Relaxed structures from a DFT study of these cases:
- RuO4 adsorbed on a full inhibitor layer of acetylacetone (enol) (bound by Hacac → C5H7O2* + ½ H2; 2.7 per nm²), less one molecule per cell, on bare Cu(111)
- the reaction RuO4 → RuO3* + O* at a full inhibitor layer of acetylacetone (enol) (bound by Hacac → C5H7O2* + ½ H2; 2.7 per nm²), less one molecule per cell, on bare Cu(111)
- the reaction RuO4 → RuO3* + O* at a full inhibitor layer of acetylacetone (enol) (bound by Hacac → C5H7O2* + ½ H2; 2.7 per nm²) on bare Cu(111)
- RuO4 adsorbed on a full inhibitor layer of acetylacetone (enol) (bound by Hacac → C5H7O2* + ½ H2; 2.7 per nm²) on bare Cu(111)

They can include metastable forms and reference structures, such as a clean host or a free molecule. Learned potentials proposed many of the starting structures, and made any amorphous part.

A slab (C15Cu108H21O10Ru), relaxed in r2SCAN+rVV10 with the first 54 atoms held:
155
Lattice="13.0813 0 0 -6.5407 11.3288 0 0 0 22.5" pbc="T T F"
Cu 2.907 0 6
Cu 7.267 0 6
Cu 11.628 0 6
Cu 0.727 1.259 6
Cu 5.087 1.259 6
Cu 9.448 1.259 6
Cu -1.454 2.518 6
Cu 2.907 2.518 6
Cu 7.267 2.518 6
Cu 0.727 3.776 6
Cu 5.087 3.776 6
Cu 9.448 3.776 6
Cu -1.454 5.035 6
Cu 2.907 5.035 6
Cu 7.267 5.035 6
Cu -3.634 6.294 6
Cu 0.727 6.294 6
Cu 5.087 6.294 6
Cu -1.454 7.553 6
Cu 2.907 7.553 6
Cu 7.267 7.553 6
Cu -3.634 8.811 6
Cu 0.727 8.811 6
Cu 5.087 8.811 6
Cu -5.814 10.07 6
Cu -1.453 10.07 6
Cu 2.907 10.07 6
Cu 1.454 0 8.056
Cu 5.814 0 8.056
Cu 10.174 0 8.056
Cu -0.727 1.259 8.056
Cu 3.634 1.259 8.056
Cu 7.994 1.259 8.056
Cu 1.454 2.518 8.056
Cu 5.814 2.518 8.056
Cu 10.174 2.518 8.056
Cu -0.727 3.776 8.056
Cu 3.634 3.776 8.056
Cu 7.994 3.776 8.056
Cu -2.907 5.035 8.056
Cu 1.454 5.035 8.056
Cu 5.814 5.035 8.056
Cu -0.727 6.294 8.056
Cu 3.634 6.294 8.056
Cu 7.994 6.294 8.056
Cu -2.907 7.553 8.056
Cu 1.454 7.553 8.056
Cu 5.814 7.553 8.056
Cu -5.087 8.811 8.056
Cu -0.727 8.811 8.056
Cu 3.634 8.811 8.056
Cu -2.907 10.07 8.056
Cu 1.454 10.07 8.056
Cu 5.814 10.07 8.056
Cu 6.539 1.243 10.132
Cu 2.176 1.252 10.071
Cu 10.891 1.259 10.117
Cu -0.021 2.507 10.118
Cu 4.35 2.496 10.07
Cu 8.708 2.503 10.134
Cu 2.155 3.759 10.107
Cu 6.527 3.756 10.08
Cu 10.895 3.758 10.127
Cu 0.006 5.018 10.141
Cu 4.37 5.039 10.107
Cu 8.714 5.013 10.077
Cu -2.178 6.291 10.092
Cu 2.178 6.284 10.105
Cu 6.54 6.288 10.127
Cu -0.006 7.526 10.081
Cu 4.348 7.522 10.131
Cu 8.705 7.542 10.121
Cu -2.199 8.802 10.126
Cu 2.19 8.794 10.082
Cu 6.539 8.785 10.096
Cu -4.361 10.05 10.099
Cu -0.021 10.067 10.083
Cu 4.332 10.06 10.089
Cu -2.187 11.3 10.112
Cu 2.171 11.319 10.137
Cu 6.535 11.32 10.056
Cu 0.73 8.804 11.986
Cu 2.882 0.004 12.125
Cu 0.755 1.196 12.08
Cu 5.035 1.244 12.135
Cu 2.908 2.472 12.126
Cu 5.034 3.726 12.096
Cu 9.446 3.751 12.123
Cu 2.931 4.966 12.111
Cu 7.23 5.004 12.066
Cu -1.4 5.066 12.12
Cu 9.427 6.298 12.061
Cu -1.47 7.543 12.137
Cu 5.078 8.816 12.089
Cu 7.238 10.085 12.091
Cu 5.117 11.27 12.078
Cu 7.216 0.024 12.208
Cu 9.44 1.215 12.167
Cu 7.178 2.458 12.166
Cu 11.661 2.456 12.183
Cu 0.796 3.738 12.204
Cu 0.754 6.238 12.181
Cu 5.05 6.238 12.216
Cu 2.955 7.516 12.197
Cu 7.237 7.545 12.192
Cu -3.679 8.844 12.176
Cu 2.964 10.048 12.201
Cu -1.516 10.11 12.22
O 1.48 10.119 13.532
O -2.838 5.112 13.63
O 1.52 7.407 13.568
O -0.881 8.783 13.562
O 7.883 3.767 13.669
O -0.35 3.291 13.849
O 10.341 1.921 13.858
O 6.177 6.715 13.909
O -4.469 8.026 13.889
Ru 0.704 8.76 14.652
C 7.889 4.042 14.928
C -3.031 5.261 14.897
H 3.898 7.702 14.946
C 10.732 1.511 15.007
C -0.184 2.742 14.997
C 5.987 7.375 14.993
C -4.898 8.552 14.978
H -4.122 10.512 14.955
H 1.916 2.536 15.056
H -1.944 7.041 15.2
H 3.388 10.89 15.154
H 5.807 4 15.262
H -1.006 5.58 15.428
C 8.918 4.758 15.544
H -2.987 9.314 15.548
H 8.813 0.817 15.622
C 11.938 1.921 15.597
H 6.609 2.472 15.565
C -1.984 6.031 15.624
C 4.635 7.245 15.62
C 6.95 8.223 15.555
C -4.037 9.614 15.585
C 9.86 0.512 15.695
C 1.13 3.002 15.664
C 6.708 3.554 15.699
H 1.337 4.075 15.664
H 4.357 6.191 15.694
O 0.727 8.739 16.327
H 6.687 8.724 16.477
H 12.17 1.521 16.574
H 8.83 4.941 16.606
H 4.568 7.72 16.596
H -4.33 9.867 16.602
H 10.137 0.355 16.736
H 1.175 2.61 16.678
H -2.162 6.088 16.696
H 6.764 3.794 16.758

A slab (C15Cu108H21O10Ru), relaxed in r2SCAN+rVV10 with the first 54 atoms held:
155
Lattice="13.0813 0 0 -6.5407 11.3288 0 0 0 22.5" pbc="T T F"
Cu 2.907 0 6
Cu 7.267 0 6
Cu 11.628 0 6
Cu 0.727 1.259 6
Cu 5.087 1.259 6
Cu 9.448 1.259 6
Cu -1.454 2.518 6
Cu 2.907 2.518 6
Cu 7.267 2.518 6
Cu 0.727 3.776 6
Cu 5.087 3.776 6
Cu 9.448 3.776 6
Cu -1.454 5.035 6
Cu 2.907 5.035 6
Cu 7.267 5.035 6
Cu -3.634 6.294 6
Cu 0.727 6.294 6
Cu 5.087 6.294 6
Cu -1.454 7.553 6
Cu 2.907 7.553 6
Cu 7.267 7.553 6
Cu -3.634 8.811 6
Cu 0.727 8.811 6
Cu 5.087 8.811 6
Cu -5.814 10.07 6
Cu -1.453 10.07 6
Cu 2.907 10.07 6
Cu 1.454 0 8.056
Cu 5.814 0 8.056
Cu 10.174 0 8.056
Cu -0.727 1.259 8.056
Cu 3.634 1.259 8.056
Cu 7.994 1.259 8.056
Cu 1.454 2.518 8.056
Cu 5.814 2.518 8.056
Cu 10.174 2.518 8.056
Cu -0.727 3.776 8.056
Cu 3.634 3.776 8.056
Cu 7.994 3.776 8.056
Cu -2.907 5.035 8.056
Cu 1.454 5.035 8.056
Cu 5.814 5.035 8.056
Cu -0.727 6.294 8.056
Cu 3.634 6.294 8.056
Cu 7.994 6.294 8.056
Cu -2.907 7.553 8.056
Cu 1.454 7.553 8.056
Cu 5.814 7.553 8.056
Cu -5.087 8.811 8.056
Cu -0.727 8.811 8.056
Cu 3.634 8.811 8.056
Cu -2.907 10.07 8.056
Cu 1.454 10.07 8.056
Cu 5.814 10.07 8.056
Cu 6.54 1.243 10.133
Cu 2.176 1.253 10.07
Cu 10.891 1.259 10.118
Cu -0.022 2.507 10.118
Cu 4.351 2.496 10.071
Cu 8.708 2.504 10.134
Cu 2.156 3.759 10.107
Cu 6.527 3.756 10.079
Cu 10.895 3.757 10.128
Cu 0.007 5.017 10.141
Cu 4.37 5.04 10.108
Cu 8.714 5.013 10.077
Cu -2.178 6.291 10.091
Cu 2.178 6.284 10.104
Cu 6.54 6.289 10.128
Cu -0.006 7.525 10.081
Cu 4.348 7.522 10.13
Cu 8.705 7.542 10.121
Cu -2.199 8.802 10.126
Cu 2.189 8.794 10.082
Cu 6.54 8.784 10.095
Cu -4.36 10.05 10.099
Cu -0.02 10.067 10.083
Cu 4.332 10.061 10.089
Cu -2.186 11.3 10.112
Cu 2.171 11.319 10.137
Cu 6.535 11.32 10.056
Cu 0.729 8.805 11.985
Cu 2.884 0.003 12.123
Cu 0.756 1.194 12.078
Cu 5.037 1.244 12.136
Cu 2.91 2.472 12.126
Cu 5.035 3.728 12.097
Cu 9.444 3.751 12.125
Cu 2.932 4.966 12.111
Cu 7.23 5.005 12.065
Cu -1.399 5.064 12.119
Cu 9.428 6.296 12.061
Cu -1.47 7.541 12.135
Cu 5.077 8.816 12.085
Cu 7.238 10.084 12.089
Cu 5.117 11.27 12.079
Cu 7.218 0.024 12.212
Cu 9.439 1.216 12.166
Cu 7.179 2.459 12.166
Cu 11.662 2.456 12.185
Cu 0.796 3.736 12.205
Cu 0.754 6.236 12.181
Cu 5.051 6.241 12.219
Cu 2.953 7.516 12.196
Cu 7.239 7.544 12.194
Cu -3.678 8.842 12.176
Cu 2.964 10.048 12.199
Cu -1.515 10.111 12.219
O 1.484 10.111 13.533
O -2.825 5.104 13.632
O 1.519 7.401 13.572
O -0.881 8.779 13.556
O 7.877 3.786 13.672
O 10.344 1.931 13.855
O -0.322 3.259 13.859
O 6.163 6.754 13.917
O -4.465 8.037 13.895
Ru 0.7 8.754 14.652
C 7.878 4.081 14.927
C -3.015 5.252 14.899
H 3.895 7.861 14.904
H -4.094 10.536 14.923
C 10.718 1.526 15.012
H 1.931 2.423 15.039
C -0.162 2.693 14.998
C 5.966 7.446 14.979
C -4.899 8.59 14.969
H 3.146 11.009 15.133
H 5.795 4.123 15.244
H -1.899 7.012 15.218
H -0.981 5.534 15.421
C 8.921 4.775 15.544
C 6.936 8.291 15.537
C 11.94 1.893 15.596
H 6.533 2.566 15.564
C -1.951 5.996 15.629
H 4.277 6.324 15.642
C 4.601 7.365 15.585
H -2.985 9.332 15.552
C -4.03 9.649 15.569
C 9.791 0.596 15.724
C 1.163 2.905 15.658
C 6.673 3.644 15.691
H 1.402 3.972 15.668
H 8.792 1.037 15.761
O 0.701 8.757 16.327
H 6.667 8.82 16.441
H 12.162 1.485 16.572
H 8.833 4.967 16.604
H 4.538 7.836 16.564
H -4.333 9.925 16.578
H 10.126 0.351 16.73
H 1.204 2.5 16.667
H 6.729 3.891 16.749
H -2.121 6.043 16.702

A slab (C15Cu108H21O10Ru), relaxed in r2SCAN+rVV10 with the first 54 atoms held:
155
Lattice="13.0813 0 0 -6.5407 11.3288 0 0 0 22.5" pbc="T T F"
Cu 2.907 0 6
Cu 7.267 0 6
Cu 11.628 0 6
Cu 0.727 1.259 6
Cu 5.087 1.259 6
Cu 9.448 1.259 6
Cu -1.454 2.518 6
Cu 2.907 2.518 6
Cu 7.267 2.518 6
Cu 0.727 3.776 6
Cu 5.087 3.776 6
Cu 9.448 3.776 6
Cu -1.454 5.035 6
Cu 2.907 5.035 6
Cu 7.267 5.035 6
Cu -3.634 6.294 6
Cu 0.727 6.294 6
Cu 5.087 6.294 6
Cu -1.454 7.553 6
Cu 2.907 7.553 6
Cu 7.267 7.553 6
Cu -3.634 8.811 6
Cu 0.727 8.811 6
Cu 5.087 8.811 6
Cu -5.814 10.07 6
Cu -1.453 10.07 6
Cu 2.907 10.07 6
Cu 1.454 0 8.056
Cu 5.814 0 8.056
Cu 10.174 0 8.056
Cu -0.727 1.259 8.056
Cu 3.634 1.259 8.056
Cu 7.994 1.259 8.056
Cu 1.454 2.518 8.056
Cu 5.814 2.518 8.056
Cu 10.174 2.518 8.056
Cu -0.727 3.776 8.056
Cu 3.634 3.776 8.056
Cu 7.994 3.776 8.056
Cu -2.907 5.035 8.056
Cu 1.454 5.035 8.056
Cu 5.814 5.035 8.056
Cu -0.727 6.294 8.056
Cu 3.634 6.294 8.056
Cu 7.994 6.294 8.056
Cu -2.907 7.553 8.056
Cu 1.454 7.553 8.056
Cu 5.814 7.553 8.056
Cu -5.087 8.811 8.056
Cu -0.727 8.811 8.056
Cu 3.634 8.811 8.056
Cu -2.907 10.07 8.056
Cu 1.454 10.07 8.056
Cu 5.814 10.07 8.056
Cu 8.713 0.005 10.118
Cu 2.18 1.25 10.059
Cu 6.543 1.246 10.131
Cu 10.884 1.252 10.115
Cu -0.008 2.515 10.122
Cu 4.353 2.51 10.063
Cu 8.709 2.502 10.139
Cu 2.151 3.763 10.113
Cu 6.536 3.764 10.081
Cu 10.886 3.75 10.113
Cu -0.006 5.006 10.128
Cu 4.343 5.038 10.121
Cu 8.706 5.023 10.1
Cu -2.189 6.283 10.095
Cu 2.18 6.283 10.091
Cu 0.007 7.541 10.132
Cu 4.363 7.541 10.087
Cu 8.718 7.538 10.11
Cu -2.187 8.802 10.097
Cu 2.171 8.802 10.1
Cu 6.552 8.788 10.087
Cu -4.357 10.048 10.093
Cu 0 10.041 10.127
Cu 4.331 10.054 10.095
Cu -2.173 11.304 10.098
Cu 6.533 11.318 10.052
Cu 6.518 6.289 10.152
Cu 2.894 0.006 12.108
Cu 0.761 1.193 12.063
Cu 5.047 1.255 12.122
Cu 2.919 2.447 12.098
Cu 11.628 2.449 12.145
Cu 5.042 3.739 12.088
Cu 9.44 3.748 12.119
Cu 2.919 4.933 12.135
Cu -1.429 5.045 12.106
Cu 7.181 5.054 12.119
Cu 9.414 6.302 12.105
Cu -1.443 7.538 12.105
Cu 2.965 7.594 12.077
Cu -3.666 8.845 12.134
Cu 5.125 8.835 12.092
Cu -5.818 10.081 12.097
Cu -1.466 10.106 12.148
Cu 5.134 11.278 12.077
Cu 7.21 0.045 12.202
Cu 9.457 1.233 12.204
Cu 7.182 2.483 12.162
Cu 0.698 6.276 12.151
Cu 7.208 7.558 12.185
Cu 2.984 10.082 12.174
Cu 0.732 3.69 12.265
Cu 5.057 6.275 12.27
Cu 0.751 8.706 12.262
O 1.474 10.101 13.306
O 1.539 5.058 13.616
O 7.916 3.77 13.662
O -2.768 5.036 13.653
O -2.077 8.869 13.714
O 3.774 6.899 13.754
O 8.541 7.689 13.784
O -0.539 2.823 13.904
O 9.947 1.649 14.093
Ru 2.005 6.753 14.317
H 1.743 1.623 14.783
C -0.32 2.063 14.918
C 8.071 3.755 14.942
C -2.834 4.942 14.938
C 10.488 1.001 15.046
C -4.553 8.075 15.008
C -2.305 9.139 14.956
H 2.548 10.718 15.062
H -1.188 10.921 15.103
H 7.026 1.968 15.33
H 6.474 8.472 15.291
H -0.775 4.848 15.384
H -1.435 6.468 15.401
C 11.818 1.196 15.471
C 1.064 2.125 15.488
H 1.395 3.165 15.545
H 6.046 3.417 15.473
H -0.294 9.477 15.536
C 9.144 4.376 15.585
H 6.93 6.813 15.616
O 1.242 7.529 15.583
C -3.471 8.731 15.611
C -1.268 9.966 15.637
C 7.032 2.999 15.7
C -1.646 5.435 15.69
C 7.252 7.849 15.75
C 9.631 0.013 15.78
H 8.874 0.564 16.349
H 12.144 0.61 16.32
H 1.144 1.637 16.458
H 3.662 10.724 16.471
H 9.179 4.317 16.665
H -3.578 9.013 16.65
H -1.496 10.15 16.685
H 7.2 3.005 16.775
H -1.774 5.374 16.768
H 7.329 8.085 16.809

A slab (C15Cu108H21O10Ru, net moment 0.9 μB), relaxed in r2SCAN+rVV10 with the first 54 atoms held:
155
Lattice="13.0813 0 0 -6.5407 11.3288 0 0 0 22.5" pbc="T T F"
Cu 2.907 0 6
Cu 7.267 0 6
Cu 11.628 0 6
Cu 0.727 1.259 6
Cu 5.087 1.259 6
Cu 9.448 1.259 6
Cu -1.454 2.518 6
Cu 2.907 2.518 6
Cu 7.267 2.518 6
Cu 0.727 3.776 6
Cu 5.087 3.776 6
Cu 9.448 3.776 6
Cu -1.454 5.035 6
Cu 2.907 5.035 6
Cu 7.267 5.035 6
Cu -3.634 6.294 6
Cu 0.727 6.294 6
Cu 5.087 6.294 6
Cu -1.454 7.553 6
Cu 2.907 7.553 6
Cu 7.267 7.553 6
Cu -3.634 8.811 6
Cu 0.727 8.811 6
Cu 5.087 8.811 6
Cu -5.814 10.07 6
Cu -1.453 10.07 6
Cu 2.907 10.07 6
Cu 1.454 0 8.056
Cu 5.814 0 8.056
Cu 10.174 0 8.056
Cu -0.727 1.259 8.056
Cu 3.634 1.259 8.056
Cu 7.994 1.259 8.056
Cu 1.454 2.518 8.056
Cu 5.814 2.518 8.056
Cu 10.174 2.518 8.056
Cu -0.727 3.776 8.056
Cu 3.634 3.776 8.056
Cu 7.994 3.776 8.056
Cu -2.907 5.035 8.056
Cu 1.454 5.035 8.056
Cu 5.814 5.035 8.056
Cu -0.727 6.294 8.056
Cu 3.634 6.294 8.056
Cu 7.994 6.294 8.056
Cu -2.907 7.553 8.056
Cu 1.454 7.553 8.056
Cu 5.814 7.553 8.056
Cu -5.087 8.811 8.056
Cu -0.727 8.811 8.056
Cu 3.634 8.811 8.056
Cu -2.907 10.07 8.056
Cu 1.454 10.07 8.056
Cu 5.814 10.07 8.056
Cu 8.712 0.004 10.117
Cu 2.179 1.247 10.06
Cu 6.543 1.246 10.132
Cu 10.883 1.251 10.113
Cu -0.007 2.516 10.122
Cu 4.353 2.508 10.063
Cu 8.711 2.503 10.139
Cu 2.152 3.76 10.112
Cu 6.538 3.763 10.08
Cu 10.888 3.752 10.115
Cu 0 5.009 10.132
Cu 4.344 5.036 10.12
Cu 8.708 5.024 10.101
Cu -2.189 6.282 10.095
Cu 2.18 6.281 10.09
Cu 6.517 6.287 10.148
Cu 0.007 7.538 10.132
Cu 4.36 7.539 10.089
Cu 8.718 7.538 10.109
Cu -2.187 8.802 10.099
Cu 2.171 8.801 10.098
Cu 6.548 8.787 10.089
Cu -4.359 10.047 10.094
Cu -0.002 10.042 10.126
Cu 4.331 10.052 10.095
Cu -2.173 11.303 10.099
Cu 6.532 11.319 10.052
Cu 2.892 0.003 12.11
Cu 0.759 1.191 12.065
Cu 5.047 1.253 12.125
Cu 2.921 2.444 12.096
Cu 11.626 2.446 12.142
Cu 5.046 3.734 12.084
Cu 9.445 3.753 12.122
Cu 2.922 4.933 12.131
Cu -1.42 5.046 12.105
Cu 7.184 5.05 12.115
Cu 9.421 6.303 12.107
Cu -1.436 7.538 12.103
Cu 2.956 7.589 12.078
Cu -3.669 8.847 12.136
Cu 5.119 8.832 12.1
Cu 7.26 10.079 12.099
Cu 5.131 11.276 12.075
Cu 7.208 0.049 12.205
Cu 9.454 1.233 12.201
Cu 7.185 2.486 12.164
Cu 0.711 6.283 12.167
Cu 7.206 7.557 12.176
Cu -1.466 10.105 12.153
Cu 2.98 10.08 12.172
Cu 0.734 3.689 12.264
Cu 5.06 6.272 12.264
Cu 0.744 8.716 12.253
O 1.473 10.1 13.303
O 1.565 5.006 13.63
O 7.938 3.79 13.665
O -2.732 5.037 13.66
O -2.107 8.834 13.703
O 3.853 6.965 13.753
O 8.53 7.616 13.766
O -0.528 2.808 13.892
O 9.958 1.654 14.082
Ru 2.094 6.683 14.322
H 1.761 1.693 14.793
C -0.317 2.063 14.92
C 8.083 3.8 14.947
C -2.795 4.939 14.943
C 10.489 1.008 15.042
C -4.557 7.966 15.002
C -2.304 9.02 14.967
H 2.531 10.74 15.062
H -1.139 10.76 15.21
H 6.474 8.374 15.296
H 6.988 2.053 15.388
H -0.739 4.794 15.389
H -1.355 6.429 15.409
C 11.817 1.201 15.474
C 1.058 2.147 15.506
H 6.041 3.528 15.451
H -0.277 9.268 15.534
H 1.355 3.194 15.6
C 9.17 4.397 15.589
H 6.914 6.705 15.583
O 1.293 7.484 15.568
C -3.462 8.585 15.619
C 7.012 3.098 15.714
C -1.596 5.402 15.696
C 7.246 7.734 15.739
C -1.237 9.774 15.681
C 9.621 0.031 15.778
H 8.873 0.595 16.345
H 12.136 0.623 16.332
H 1.142 1.633 16.462
H 3.643 10.736 16.471
H 9.197 4.347 16.669
H -3.551 8.816 16.672
H -1.444 9.89 16.743
H 7.161 3.146 16.791
H -1.725 5.343 16.775
H 7.326 7.946 16.804
